Relaxed point defects in NdNi4Cu3O12 (R-3)

Each is one defect in a periodic cell, named by the atoms that it adds and removes. Nearby atoms may have rearranged, and its site needn't be the most stable one. Unless it was free, the lattice is the bulk crystal's, which may come from another functional.

One O vacancy (Cu12Nd4Ni16O47, net moment 0.6 μB), relaxed in r2SCAN:
79
Lattice="-5.0874 8.8195 0.0027 10.1882 0.0077 0.0048 0.0005 5.8774 -8.4238" pbc="T T T"
O 0.686 10.361 -8.416
O 0.92 13.072 -8.4
Nd 0.045 5.934 -8.337
O -0.881 8.186 -7.916
O 3.575 12.809 -7.864
O 2.473 5.594 -7.82
Cu 7.621 7.455 -7.463
Ni 0.026 11.794 -7.36
Cu 5.133 11.815 -7.406
Cu 2.54 7.38 -7.344
O 2.694 9.192 -6.892
O 6.664 10.815 -6.892
O 5.994 6.595 -6.82
Nd 5.118 8.899 -6.47
O 0.738 4.579 -6.311
Ni 2.589 4.554 -6.282
Ni -0.153 8.809 -6.304
O -0.891 10.509 -6.338
O 1.556 11.638 -6.279
Ni 2.652 13.127 -6.283
O -0.647 13.181 -6.263
O 8.654 5.926 -6.214
O 0.707 7.184 -6.218
O 3.319 6.652 -5.768
O -2.431 8.46 -5.836
O 4.112 11.332 -5.768
Cu 2.551 10.177 -5.262
Cu -2.576 10.329 -5.274
Cu 5.077 5.909 -5.245
Ni -0.018 5.854 -5.139
O 2.63 3.416 -4.801
O 6.815 4.897 -4.753
Ni 7.611 6.897 -4.771
O 0.779 9.393 -4.808
O 3.714 8.703 -4.367
O 5.849 10.02 -4.364
Nd -0.02 11.728 -4.291
Ni 2.597 7.261 -4.192
Ni 5.024 11.673 -4.186
O -0.786 4.536 -4.006
O 1.458 5.826 -4.021
O 5.926 7.261 -3.963
O -0.852 7.061 -3.933
O -1.635 9.876 -3.653
O 2.703 11.148 -3.662
O 4.044 5.538 -3.62
Cu 2.515 4.406 -3.154
Cu 7.677 4.373 -3.16
Cu -0.07 8.8 -3.194
Ni 5.15 8.761 -3.127
O 0.964 3.244 -2.696
O 1.756 7.993 -2.705
O 5.928 4.277 -2.392
O 5.794 1.635 -2.301
O 3.592 3.073 -2.226
Ni 5.161 5.945 -2.201
Ni 2.512 10.134 -2.168
Ni 2.536 1.577 -2.115
Nd 0.072 5.898 -1.978
O -3.549 8.822 -1.966
O 4.354 10.061 -2.002
O 4.367 7.567 -1.914
O -1.604 4.109 -1.561
O 2.425 5.445 -1.513
O -0.791 8.24 -1.521
Ni 5.146 3.001 -1.168
Cu -0.039 2.928 -1.078
Cu -2.469 7.456 -1.06
Cu 2.592 7.359 -1.041
O 6.232 6.287 -0.718
O 7.43 0.432 -0.559
O 1.71 2.104 -0.532
O 4.385 1.701 -0.083
O 6.648 3.007 -0.096
Ni -2.602 4.59 -0.061
Ni 5.25 0.072 -0.023
O 4.405 4.345 -0.047
Ni 2.534 4.352 -0.019
O -1.513 6.088 -0.039
